Relaxed surfaces of Bi2Sn2Te5 (P-3m1)

Miller indices refer to the conventional cell with roughly a = 4.5 Å, c = 18.1 Å. A slab's termination, or an adsorbate's site, needn't be the most stable one. Unless it was free, the lattice is the bulk crystal's, which may come from another functional.

A (0001) slab (Bi2Sn2Te5), relaxed in r2SCAN:
9
Lattice="4.4537 0 0 -2.2269 3.857 0 0 0 29.367" pbc="T T F"
Te 2.227 1.286 7.244
Bi 0 0 8.902
Te 0 2.571 10.984
Sn 2.227 1.286 12.801
Te 0 0 14.684
Sn 0 2.571 16.566
Te 2.227 1.286 18.384
Bi 0 0 20.465
Te 0 2.571 22.123
